Relaxed structures from a DFT study of interstitial H near the interface of Hf0.5Zr0.5O2/SiO2 on Si(001)

They can include metastable forms and reference structures, such as a clean host or a free molecule. Learned potentials proposed many of the starting structures, and made any amorphous part.

A periodic cell (H5Hf17O130Si122Zr16, net moment 1 μB), relaxed in r2SCAN:
290
Lattice="10.8885 0 0 0 10.8885 0 1.0861 -0.355 38.0228" pbc="T T T"
O 2.818 2.76 0.14
O 8.279 8.145 0.192
Si 4.001 3.882 0.286
Si 9.428 9.295 0.259
Si 1.561 1.756 0.415
Si 1.97 7.072 0.383
Si 4.061 9.415 0.402
Si 7.171 6.994 0.491
Si 7.479 1.826 0.569
Si 9.147 3.606 0.594
Si 0.204 8.172 1.538
Si 2.792 0.078 1.607
Si 5.64 2.808 1.648
Si 8.451 0.048 1.708
Si 2.997 5.489 1.72
Si 5.592 8.221 1.721
Si 0.064 2.791 1.841
Si 8.275 5.41 1.792
Si 4.231 1.407 2.966
Si 9.744 6.823 2.991
Si 1.489 9.56 2.99
Si 6.988 9.603 3.024
Si 1.52 4.187 3.057
Si 4.305 6.838 3.119
Si 9.745 1.326 3.185
Si 6.888 4.134 3.152
Si 8.351 8.199 4.346
Si 5.586 0.053 4.368
Si 8.307 2.733 4.431
Si 2.883 2.767 4.36
Si 0.173 5.516 4.427
Si 2.869 8.218 4.376
Si 0.213 -0.022 4.484
Si 5.602 5.5 4.523
Si 4.238 9.575 5.75
Si 1.559 1.408 5.775
Si 6.933 1.39 5.766
Si 4.201 4.112 5.783
Si 9.691 4.122 5.761
Si 1.521 6.873 5.768
Si 7.007 6.879 5.789
Si 9.676 9.529 5.772
Si 8.31 0.026 7.1
Si 2.901 0.051 7.14
Si 5.584 2.759 7.114
Si 11.056 2.761 7.124
Si 2.86 5.498 7.121
Si 8.344 5.489 7.132
Si 5.608 8.227 7.131
Si 11.028 8.184 7.133
Si 4.259 1.415 8.505
Si 9.662 1.393 8.461
Si 1.512 4.15 8.489
Si 6.949 4.124 8.454
Si 4.235 6.839 8.478
Si 9.685 6.836 8.519
Si 1.496 9.561 8.453
Si 6.973 9.585 8.499
Si 11.003 0.003 9.807
Si 2.905 2.814 9.832
Si 8.293 2.763 9.813
Si 5.604 5.47 9.83
Si 2.851 8.208 9.81
Si 5.634 0.072 9.858
Si 11.032 5.475 9.877
Si 8.309 8.201 9.864
Si 1.502 1.404 11.057
Si 4.246 9.565 11.126
Si 9.628 4.109 11.191
Si 6.934 6.829 11.205
Si 1.494 6.869 11.213
Si 9.647 9.566 11.245
Si 6.964 1.449 11.253
Si 4.28 4.143 11.256
Si 2.909 0.112 12.385
Si 10.998 2.66 12.428
Si 5.54 8.187 12.529
Si 8.264 0.027 12.614
Si 2.897 5.546 12.553
Si 8.292 5.486 12.583
Si 11.035 8.227 12.613
Si 5.641 2.803 12.687
Si 1.532 4.029 13.661
Si 1.611 9.66 13.761
Si 4.239 1.332 13.91
Si 9.714 1.321 13.922
Si 6.817 9.573 13.894
Si 9.693 6.804 13.957
Si 4.137 6.951 14.006
Si 6.985 4.202 14.093
Si 10.965 5.146 15.03
Si 2.603 2.531 15.066
Si 0.507 0.225 15.196
Si 8.715 2.974 15.204
Si 3.224 8.812 15.215
Si 5.057 10.415 15.202
Si 5.773 5.921 15.297
O 1.505 1.452 15.624
O 9.94 3.99 15.641
O 6.78 7.217 15.579
Si 8.376 7.005 15.894
H 0.832 5.789 16.132
O 3.103 3.333 16.393
H 8.388 5.609 16.393
H 5.42 -0.057 16.586
O 8.208 2.211 16.56
O 11.186 10.294 16.61
O 2.458 8.682 16.694
O 5.201 5.525 16.771
O 8.907 7.927 17.137
Si 1.289 9.418 17.573
O 6.563 3.631 17.926
Si 2.684 3.381 17.957
Si 7.923 2.759 18.056
O 1.16 3.95 18.11
Si 5.39 4.717 18.148
O 10.241 5.923 18.144
O 11.248 8.332 18.328
Si 9.882 7.481 18.363
O 9.308 3.493 18.53
O 2.788 1.907 18.589
O 3.908 4.234 18.62
Si 10.621 4.459 18.723
O 2.012 10.309 18.712
O 7.496 1.569 19.042
O 5.983 5.633 19.347
Si 2.146 0.797 19.557
O 9.071 7.7 19.767
O 0.654 1.338 19.944
O 6.745 10.106 20.035
Si 7.607 0.584 20.308
O 10.845 4.658 20.303
O 9.21 0.296 20.459
O 3.014 0.603 20.902
Si 6.428 5.24 20.857
Si 10.469 1.06 21.099
O 7.886 4.601 21.11
Si 9.253 8.016 21.344
Hf 6.056 8.834 21.36
O 5.342 4.189 21.489
O 6.421 6.705 21.571
O 10.416 9.007 21.647
O 7.163 1.228 21.714
O 3.31 5.775 21.727
Zr 9.773 4.48 21.889
O 10.071 2.419 21.962
O 4.205 8.251 21.959
O 7.905 8.608 22.134
O 2.908 3.156 22.203
Si 3.943 4.379 22.249
O 9.415 6.624 22.209
O 1.602 7.707 22.203
O 11.135 0.317 22.381
Si 3.069 7.2 22.437
O 5.462 10.294 22.629
Hf 3.199 1.068 22.817
O 11.351 4.813 23.216
Zr 0.751 9.252 23.189
O 2.645 9.992 23.329
Zr 7.622 6.655 23.429
Hf 6.637 0.868 23.598
O 4.946 1.953 23.627
O 1.657 1.838 23.806
O 3.887 4.597 23.912
O 6.5 5.019 23.884
Hf 10.489 1.562 24.004
O 8.9 4.876 24.018
O 8.464 1.979 24.077
O 3.381 7.207 24.111
O 5.914 7.622 24.144
Hf 1.898 3.843 24.249
Zr 4.483 9.216 24.194
O 11.527 7.844 24.746
Zr 10.472 6.04 24.814
O 10.67 10.641 24.807
O 8.772 7.48 24.884
O 6.295 10.162 24.947
O 3.759 0.338 25.144
Zr 7.556 3.622 25.101
Hf 5.069 5.932 25.058
O 11.032 3.085 25.325
O 1.434 5.483 25.545
O 6.617 1.686 25.61
Zr 4.574 2.216 25.808
O 2.74 3.032 25.989
O 5.623 4.036 26.004
Hf 2.19 7.327 26.096
O 3.744 8.772 26.111
O 6.747 6.274 26.387
O 3.806 6.049 26.594
O 8.659 9.756 26.615
O 9.825 5.999 26.697
Zr 6.859 -0.245 26.837
O 1.49 0.793 26.936
Hf 8.333 7.59 26.88
Hf 10.561 10.449 26.862
O 8.03 3.751 27.005
O 1.297 9.127 26.955
Zr 3.056 10.479 26.995
O 9.959 1.476 27.132
Hf 0.951 2.729 27.231
O 4.747 0.887 27.433
O 6.542 8.796 27.646
Zr 6.522 4.928 27.973
O 1.922 6.878 28.133
O 9.982 7.925 28.143
O 7.316 1.135 28.274
O 10.419 3.924 28.292
O 2.261 3.761 28.419
Hf 8.908 2.507 28.488
O 4.921 3.655 28.513
Zr 3.38 5.467 28.586
O 8.047 6.177 28.637
Hf 9.979 5.859 28.855
O 5.234 6.402 28.947
O 2.793 9.707 28.98
O 10.629 10.34 28.952
Zr 0.844 8.515 29.082
Zr 5.629 1.881 29.29
O 0.917 1.864 29.445
O 7.311 3.464 29.496
Hf 5.787 8.332 29.481
O 5.433 10.469 29.743
O 3.743 1.499 29.977
O 11.096 6.924 30.228
Hf 2.357 2.949 30.303
O 9.268 1.882 30.384
O 2.922 5.088 30.477
O 7.393 8.195 30.472
Hf 3.632 10.363 30.618
Zr 10.894 0.488 30.693
O 9.547 4.685 30.819
O 4.427 8.469 30.993
O 0.907 9.363 31.003
O 5.838 2.523 31.345
Zr 7.92 3.254 31.511
O 1.979 0.866 31.696
O 1.04 3.683 31.738
Si 10.572 4.511 32.045
Si 7.713 8.409 32.04
O 3.483 3.353 32.181
O 7.071 4.967 32.159
Hf 11.164 7.863 32.246
O 9.173 7.848 32.309
O 9.88 0.116 32.41
O 2.394 7.217 32.356
O 7.466 9.961 32.399
Si 4.829 2.6 32.621
Zr 2.51 5.178 32.575
O 7.785 1.708 32.741
O 11.219 5.814 32.734
O 3.219 9.841 32.793
O 6.5 7.611 32.868
Si 8.398 0.25 33.034
O 4.282 1.111 33.006
Si 2.763 0.48 33.091
O 9.745 3.603 33.149
O 4.727 5.955 33.057
Hf 4.058 7.958 33.054
Si 6.374 5.958 33.193
O 5.433 3.339 33.944
O 11.194 8.735 34.026
O 1.925 0.785 34.402
O 2.424 5.221 34.536
O 7.184 5.84 34.602
O 8.228 0.068 34.654
Si 9.967 3.448 34.81
O 3.405 7.638 34.914
O 11.493 2.892 35.143
O 8.771 2.52 35.338
O 9.249 7.48 35.33
O 3.468 2.562 35.414
O 9.631 4.923 35.368
Si 1.941 1.968 35.523
Si 5.094 2.823 35.47
Si 2.429 6.484 35.547
Si 10.741 8.162 35.455
O 6.176 1.594 35.622
Si 8.482 6.072 35.562
Si 7.786 1.26 35.652
O 11.811 7.01 35.838
O 5.415 3.839 36.705
O 10.781 9.256 36.686
O 1.84 1.287 36.989
O 2.852 5.908 37.008
O 7.854 6.008 37.059
O 8.132 0.806 37.153
H 5.789 9.632 37.21
H 10.719 3.671 37.287
O 4.058 7.929 37.958

A periodic cell (H5Hf17O130Si122Zr16, charge -1), relaxed in r2SCAN:
290
Lattice="10.8885 0 0 0 10.8885 0 1.0861 -0.355 38.0228" pbc="T T T"
O 2.823 2.762 0.122
O 8.284 8.145 0.171
Si 4.006 3.882 0.282
Si 9.433 9.295 0.253
Si 1.568 1.757 0.412
Si 1.976 7.074 0.381
Si 4.068 9.415 0.4
Si 7.176 6.996 0.486
Si 7.483 1.824 0.568
Si 9.152 3.604 0.589
Si 0.208 8.174 1.534
Si 2.797 0.078 1.602
Si 5.643 2.808 1.644
Si 8.456 0.046 1.706
Si 3.002 5.49 1.717
Si 5.599 8.222 1.719
Si 0.071 2.792 1.837
Si 8.282 5.412 1.784
Si 4.235 1.409 2.964
Si 9.749 6.824 2.987
Si 1.493 9.563 2.986
Si 6.994 9.603 3.026
Si 6.894 4.137 3.146
Si 1.524 4.188 3.057
Si 4.311 6.84 3.118
Si 9.751 1.327 3.182
Si 8.359 8.197 4.348
Si 5.589 0.056 4.367
Si 8.312 2.737 4.428
Si 2.889 2.769 4.36
Si 0.178 5.519 4.427
Si 2.874 8.222 4.374
Si 0.219 -0.02 4.481
Si 5.611 5.502 4.52
Si 1.563 1.409 5.775
Si 6.936 1.395 5.763
Si 4.21 4.116 5.78
Si 9.693 4.126 5.763
Si 1.526 6.878 5.769
Si 7.013 6.878 5.792
Si 9.685 9.528 5.771
Si 4.24 9.58 5.751
Si 8.311 0.024 7.091
Si 2.903 0.056 7.147
Si 5.589 2.764 7.117
Si 11.06 2.763 7.122
Si 2.87 5.504 7.116
Si 8.349 5.491 7.143
Si 5.612 8.231 7.129
Si 11.039 8.19 7.14
Si 9.662 1.387 8.449
Si 4.261 1.424 8.509
Si 6.95 4.125 8.466
Si 1.521 4.156 8.48
Si 4.243 6.845 8.48
Si 9.692 6.845 8.526
Si 1.507 9.564 8.472
Si 6.974 9.591 8.497
Si 10.991 0.005 9.809
Si 8.297 2.747 9.808
Si 2.91 2.829 9.836
Si 5.607 5.484 9.841
Si 2.872 8.211 9.828
Si 5.635 0.078 9.859
Si 11.055 5.484 9.869
Si 8.306 8.211 9.866
Si 1.496 1.413 11.043
Si 9.642 4.106 11.152
Si 6.942 6.84 11.219
Si 1.512 6.873 11.225
Si 4.275 9.567 11.15
Si 6.961 1.446 11.263
Si 4.274 4.167 11.269
Si 9.635 9.573 11.258
Si 2.889 0.109 12.364
Si 11.005 2.684 12.414
Si 8.327 5.477 12.543
Si 8.243 0.029 12.645
Si 2.922 5.581 12.599
Si 5.573 8.202 12.577
Si 11.003 8.195 12.603
Si 5.652 2.829 12.68
Si 1.501 4.077 13.664
Si 1.577 9.653 13.73
Si 4.194 1.379 13.855
Si 9.705 1.362 13.902
Si 9.653 6.792 13.964
Si 6.808 9.602 14.04
Si 7.003 4.245 14.062
Si 4.213 6.957 14.075
Si 2.573 2.559 15.02
Si 10.931 5.19 15.037
Si 0.488 0.249 15.153
Si 8.709 3.022 15.184
Si 3.186 8.822 15.196
O 7.711 8.891 15.184
Si 4.956 10.496 15.18
Si 6.045 6.082 15.298
O 1.505 1.458 15.601
O 9.934 4.015 15.669
Si 8.11 7.32 15.705
H 0.831 5.826 16.12
H 8.307 5.844 16.209
O 3.114 3.341 16.348
O 8.19 2.24 16.531
H 5.307 0.042 16.564
O 11.137 10.325 16.566
O 2.397 8.689 16.672
O 5.392 5.644 16.77
O 8.727 7.897 17.179
Si 1.212 9.424 17.526
Si 2.713 3.417 17.908
Si 7.941 2.762 18.035
O 6.584 3.64 17.982
O 1.186 3.979 18.09
Si 5.447 4.777 18.108
O 10.21 5.915 18.119
Si 9.781 7.466 18.296
O 11.144 8.349 18.263
O 9.337 3.463 18.533
O 3.942 4.294 18.533
O 2.808 1.947 18.571
Si 10.63 4.466 18.68
O 1.941 10.332 18.667
O 7.531 1.548 19.009
O 5.989 5.661 19.365
Si 2.133 0.82 19.494
O 9.062 7.661 19.777
O 0.658 1.386 19.92
O 6.774 10.093 20.025
Si 7.629 0.578 20.28
O 10.854 4.661 20.274
O 9.23 0.292 20.468
O 3.004 0.601 20.845
Si 6.431 5.228 20.854
Si 10.491 1.072 21.076
O 7.892 4.599 21.125
Si 9.26 7.997 21.334
Hf 6.078 8.808 21.325
O 5.347 4.17 21.483
O 6.415 6.681 21.597
O 7.167 1.23 21.683
O 3.317 5.769 21.72
O 10.404 9.008 21.663
Zr 9.793 4.485 21.85
O 10.085 2.418 21.96
O 4.222 8.243 21.965
O 7.906 8.579 22.131
O 2.898 3.158 22.175
Si 3.946 4.369 22.232
O 9.438 6.617 22.227
O 1.616 7.71 22.187
O 11.185 0.327 22.348
Si 3.079 7.194 22.427
O 5.502 10.261 22.604
Hf 3.177 1.066 22.75
O 11.357 4.81 23.206
Zr 0.764 9.255 23.169
O 2.667 9.997 23.306
Zr 7.625 6.633 23.42
Hf 6.642 0.859 23.558
O 4.929 1.914 23.588
O 1.672 1.839 23.8
O 3.894 4.574 23.9
O 6.501 4.996 23.888
Hf 10.5 1.564 23.977
O 8.905 4.867 24.023
O 8.472 1.962 24.066
O 3.384 7.192 24.103
Hf 1.9 3.842 24.237
O 5.919 7.601 24.159
Zr 4.5 9.205 24.171
O 11.536 7.847 24.73
Zr 10.474 6.043 24.791
O 10.681 10.641 24.785
O 8.772 7.476 24.877
O 6.303 10.156 24.928
Zr 7.564 3.609 25.092
Hf 5.072 5.915 25.054
O 3.766 0.317 25.155
O 11.037 3.073 25.313
O 1.432 5.48 25.533
O 6.611 1.681 25.577
Zr 4.568 2.2 25.764
O 2.742 3.031 25.983
O 5.624 4.02 26.012
Hf 2.193 7.322 26.082
O 3.749 8.761 26.098
O 6.749 6.268 26.387
O 3.804 6.037 26.587
O 8.669 9.754 26.599
O 9.833 6.001 26.683
Zr 6.872 -0.243 26.81
Hf 10.573 10.448 26.841
O 1.499 0.788 26.931
Hf 8.338 7.585 26.865
O 1.304 9.124 26.945
O 8.034 3.744 26.999
Zr 3.068 10.471 26.983
O 9.967 1.471 27.123
Hf 0.959 2.725 27.216
O 4.75 0.906 27.424
O 6.546 8.806 27.634
Zr 6.527 4.924 27.967
O 1.922 6.875 28.122
O 9.985 7.924 28.133
O 7.318 1.136 28.254
O 10.425 3.919 28.28
O 2.262 3.762 28.411
Hf 8.915 2.503 28.476
O 4.92 3.676 28.539
Zr 3.386 5.468 28.58
O 8.056 6.17 28.631
Hf 9.988 5.857 28.837
O 5.237 6.413 28.938
O 10.636 10.338 28.937
O 2.801 9.698 28.976
Zr 0.848 8.512 29.069
Zr 5.63 1.882 29.273
O 0.923 1.863 29.44
O 7.317 3.457 29.488
Hf 5.791 8.339 29.467
O 5.435 10.475 29.735
O 3.745 1.498 29.969
O 11.1 6.921 30.217
Hf 2.363 2.951 30.292
O 9.272 1.874 30.372
O 2.917 5.092 30.471
O 7.397 8.2 30.459
Hf 3.635 10.364 30.611
Zr 10.898 0.484 30.679
O 9.555 4.676 30.81
O 4.437 8.474 30.989
O 0.909 9.36 30.992
O 5.844 2.516 31.336
Zr 7.925 3.249 31.5
O 1.984 0.86 31.688
O 1.046 3.677 31.733
Si 10.578 4.505 32.037
Si 7.718 8.408 32.027
O 7.077 4.963 32.148
O 3.492 3.354 32.168
Hf 11.169 7.859 32.235
O 2.399 7.215 32.347
O 9.178 7.845 32.294
O 9.887 0.114 32.401
O 7.474 9.958 32.392
Si 4.835 2.597 32.612
Zr 2.515 5.174 32.568
O 7.792 1.705 32.731
O 11.225 5.81 32.723
O 3.222 9.838 32.788
O 6.508 7.608 32.855
Si 8.405 0.248 33.027
O 4.285 1.109 32.995
O 4.735 5.954 33.048
Hf 4.064 7.956 33.045
Si 2.766 0.477 33.084
O 9.75 3.6 33.142
Si 6.381 5.955 33.183
O 5.438 3.335 33.935
O 11.196 8.734 34.014
O 1.928 0.784 34.395
O 2.433 5.222 34.528
O 8.234 0.068 34.646
O 7.191 5.838 34.591
Si 9.973 3.447 34.805
O 3.412 7.638 34.904
O 11.5 2.891 35.132
O 8.775 2.518 35.327
O 9.254 7.478 35.315
O 3.473 2.56 35.4
O 9.636 4.923 35.359
Si 10.745 8.162 35.446
Si 1.946 1.967 35.517
Si 5.099 2.822 35.464
Si 2.436 6.485 35.542
Si 7.792 1.258 35.648
O 6.181 1.591 35.611
Si 8.486 6.072 35.557
O 11.815 7.008 35.821
O 5.421 3.838 36.695
O 10.787 9.255 36.675
O 1.847 1.286 36.981
O 2.856 5.911 37.001
O 7.857 6.011 37.05
O 8.139 0.806 37.146
H 5.794 9.629 37.205
H 10.719 3.66 37.277
O 4.066 7.927 37.948

A periodic cell (H5Hf17O130Si122Zr16, charge -1), relaxed in r2SCAN:
290
Lattice="10.8885 0 0 0 10.8885 0 1.0861 -0.355 38.0228" pbc="T T T"
O 2.836 2.743 0.143
O 8.299 8.126 0.198
Si 4.017 3.868 0.286
Si 9.444 9.28 0.262
Si 1.579 1.741 0.42
Si 1.99 7.057 0.385
Si 4.088 9.397 0.406
Si 7.188 6.978 0.497
Si 7.497 1.808 0.57
Si 9.168 3.587 0.596
Si 0.225 8.159 1.536
Si 2.814 0.06 1.605
Si 5.659 2.793 1.646
Si 8.47 0.031 1.713
Si 3.016 5.474 1.723
Si 5.616 8.205 1.732
Si 0.085 2.775 1.847
Si 8.297 5.392 1.791
Si 4.255 1.389 2.965
Si 9.769 6.805 2.988
Si 1.513 9.542 2.989
Si 7.015 9.584 3.035
Si 1.542 4.169 3.062
Si 4.328 6.818 3.124
Si 9.768 1.307 3.189
Si 6.911 4.115 3.151
Si 5.609 0.037 4.37
Si 2.909 2.748 4.361
Si 8.33 2.717 4.432
Si 0.196 5.501 4.429
Si 2.892 8.201 4.377
Si 8.384 8.176 4.352
Si 0.24 -0.041 4.483
Si 5.629 5.478 4.524
Si 1.588 1.385 5.773
Si 6.958 1.373 5.768
Si 4.229 4.091 5.784
Si 9.713 4.105 5.762
Si 1.546 6.857 5.77
Si 7.04 6.851 5.79
Si 9.712 9.508 5.776
Si 4.263 9.556 5.75
Si 2.928 0.031 7.144
Si 8.337 0.003 7.094
Si 5.611 2.739 7.121
Si 11.082 2.741 7.114
Si 2.887 5.48 7.115
Si 8.371 5.464 7.147
Si 5.64 8.202 7.12
Si 11.066 8.17 7.146
Si 9.691 1.37 8.447
Si 4.289 1.391 8.51
Si 1.539 4.127 8.476
Si 6.971 4.098 8.472
Si 4.271 6.818 8.467
Si 9.717 6.822 8.524
Si 1.54 9.542 8.474
Si 7 9.558 8.489
Si 11.026 -0.008 9.805
Si 8.319 2.717 9.812
Si 2.93 2.796 9.824
Si 5.619 5.455 9.84
Si 2.923 8.191 9.82
Si 5.663 0.033 9.855
Si 11.076 5.457 9.865
Si 8.333 8.188 9.866
Si 1.533 1.387 11.052
Si 9.655 4.087 11.155
Si 1.566 6.841 11.19
Si 6.95 6.823 11.209
Si 4.316 9.534 11.173
Si 9.672 9.557 11.244
Si 6.999 1.383 11.255
Si 4.292 4.119 11.261
Si 2.932 0.084 12.377
Si 11.027 2.667 12.401
Si 8.314 5.456 12.533
Si 11.082 8.191 12.541
Si 5.655 2.74 12.644
Si 2.941 5.538 12.585
Si 5.625 8.181 12.619
Si 8.287 -0.01 12.664
Si 1.487 4.071 13.664
Si 1.623 9.624 13.73
Si 4.246 1.312 13.899
Si 9.75 1.346 13.899
Si 9.693 6.829 13.86
Si 6.995 4.136 14.013
Si 4.209 6.92 14.07
Si 6.942 9.511 14.1
Si 2.601 2.552 15.003
Si 10.915 5.23 15.037
Si 0.521 0.22 15.145
Si 8.72 2.997 15.175
Si 3.185 8.767 15.239
Si 5.03 10.396 15.228
Si 5.853 5.784 15.315
Si 8.229 7.914 15.363
O 1.529 1.446 15.547
O 9.834 4.119 15.638
O 7.035 6.837 15.678
H 0.85 5.857 16.089
O 3.079 3.374 16.322
O 8.205 2.222 16.515
O 11.148 10.327 16.544
H 5.339 -0.038 16.614
O 9.035 8.261 16.707
O 2.34 8.618 16.658
O 5.207 5.372 16.751
Si 1.101 9.309 17.523
Si 2.64 3.337 17.883
Si 7.96 2.719 18.038
O 6.546 3.512 18
O 10.254 5.934 17.965
O 1.141 3.936 18.074
Si 5.371 4.606 18.156
H 8.109 6.823 18.208
Si 9.485 7.426 18.175
O 10.994 8.276 18.186
O 2.699 1.802 18.371
O 9.309 3.498 18.498
O 3.885 4.106 18.609
Si 10.595 4.527 18.624
O 1.858 10.202 18.669
O 7.651 1.464 18.985
Si 2.064 0.736 19.391
O 5.909 5.549 19.355
O 0.615 1.362 19.836
O 9.208 7.883 19.837
O 6.81 10.074 20.029
O 10.797 4.723 20.225
Si 7.662 0.551 20.305
O 9.247 0.266 20.608
O 2.992 0.606 20.712
Si 6.396 5.179 20.852
Si 10.545 1.079 21.084
O 7.863 4.563 21.124
Hf 6.066 8.764 21.29
Si 9.257 8.05 21.397
O 5.302 4.142 21.5
O 7.118 1.27 21.644
O 6.374 6.638 21.57
O 3.275 5.789 21.722
Zr 9.783 4.514 21.824
O 10.131 2.428 21.96
O 4.205 8.245 21.955
O 10.249 9.106 22.012
O 2.819 3.185 22.099
Si 3.885 4.373 22.209
O 9.424 6.617 22.223
O 1.594 7.774 22.192
O 7.839 8.525 22.168
O 11.41 0.399 22.299
Si 3.05 7.219 22.428
Hf 3.022 1.107 22.611
O 5.581 10.189 22.598
O 11.331 4.827 23.212
Zr 0.808 9.301 23.259
O 2.741 10.054 23.308
Zr 7.591 6.625 23.407
Hf 6.593 0.859 23.509
O 4.801 1.802 23.532
O 1.676 1.903 23.863
O 3.86 4.546 23.885
O 6.468 4.977 23.889
Hf 10.504 1.616 23.981
O 8.877 4.872 24.02
O 8.463 1.958 24.052
O 3.352 7.196 24.103
O 5.891 7.578 24.169
Zr 4.506 9.222 24.183
Hf 1.872 3.889 24.276
O 10.713 -0.19 24.789
Zr 10.438 6.068 24.785
O 11.526 7.87 24.775
O 8.74 7.471 24.875
O 6.287 10.165 24.932
Zr 7.54 3.604 25.088
Hf 5.044 5.899 25.058
O 3.76 0.273 25.275
O 10.994 3.091 25.338
O 6.552 1.7 25.51
O 1.39 5.496 25.552
Zr 4.506 2.172 25.724
O 2.714 3.062 26.018
O 5.593 4.011 26.028
Hf 2.182 7.327 26.111
O 3.74 8.74 26.127
O 6.718 6.274 26.392
O 3.773 6.014 26.595
O 8.675 9.763 26.584
O 9.801 6.007 26.683
Zr 6.879 -0.235 26.797
Hf 8.32 7.584 26.861
Hf 10.577 10.463 26.85
O 1.503 0.793 26.981
O 8.008 3.739 27.001
O 1.299 9.133 26.978
Zr 3.072 10.458 27.042
O 9.96 1.476 27.142
Hf 0.948 2.728 27.237
O 4.741 0.967 27.454
O 6.553 8.826 27.641
Zr 6.502 4.926 27.962
O 1.904 6.878 28.147
O 9.965 7.921 28.144
O 7.305 1.15 28.235
O 10.404 3.927 28.291
O 2.235 3.772 28.443
Hf 8.897 2.511 28.481
O 4.894 3.715 28.585
Zr 3.376 5.472 28.6
O 8.032 6.17 28.634
Hf 9.963 5.861 28.841
O 5.217 6.437 28.939
O 10.618 10.342 28.945
O 2.781 9.676 29.041
Zr 11.71 8.512 29.09
Zr 5.608 1.898 29.255
O 0.901 1.868 29.468
O 7.296 3.457 29.493
Hf 5.793 8.346 29.474
O 5.428 10.472 29.73
O 3.735 1.497 29.989
O 11.071 6.916 30.236
Hf 2.352 2.948 30.309
O 9.241 1.866 30.381
O 2.908 5.094 30.497
O 7.394 8.192 30.477
Hf 3.648 10.367 30.64
Zr 10.876 0.482 30.691
O 9.534 4.666 30.828
O 4.462 8.48 31.022
O 11.74 9.356 31.015
O 5.829 2.513 31.345
Zr 7.903 3.241 31.502
O 1.967 0.849 31.706
O 1.033 3.672 31.75
Si 7.703 8.405 32.046
Si 10.562 4.496 32.05
O 3.475 3.346 32.193
O 7.068 4.958 32.167
Hf 11.146 7.848 32.247
O 9.158 7.841 32.332
O 9.872 0.124 32.423
O 2.387 7.211 32.359
O 7.457 9.958 32.404
Si 4.823 2.588 32.619
Zr 2.497 5.169 32.576
O 11.208 5.8 32.741
O 7.771 1.707 32.756
O 3.208 9.828 32.809
O 6.497 7.604 32.88
Si 8.388 0.25 33.037
O 4.272 1.099 33.005
Si 2.75 0.467 33.097
O 4.726 5.946 33.071
Hf 4.054 7.947 33.054
O 9.743 3.588 33.162
Si 6.373 5.95 33.2
O 5.431 3.32 33.947
O 11.195 8.72 34.033
O 1.922 0.774 34.415
O 2.419 5.213 34.544
O 7.185 5.83 34.61
O 8.222 0.058 34.659
Si 9.968 3.436 34.817
O 3.405 7.632 34.924
O 11.494 2.881 35.156
O 9.253 7.468 35.343
O 8.775 2.508 35.354
O 3.469 2.552 35.424
O 9.632 4.91 35.38
Si 1.942 1.959 35.531
Si 5.095 2.812 35.472
Si 10.746 8.149 35.461
O 6.177 1.583 35.636
Si 8.483 6.06 35.568
Si 2.433 6.476 35.552
Si 7.787 1.247 35.66
O 11.814 7 35.855
O 5.421 3.831 36.705
O 10.787 9.248 36.69
O 1.849 1.276 36.998
O 2.862 5.896 37.011
O 7.858 5.998 37.067
O 8.139 0.786 37.158
H 5.819 9.609 37.215
H 10.744 3.653 37.291
O 4.088 7.907 37.962
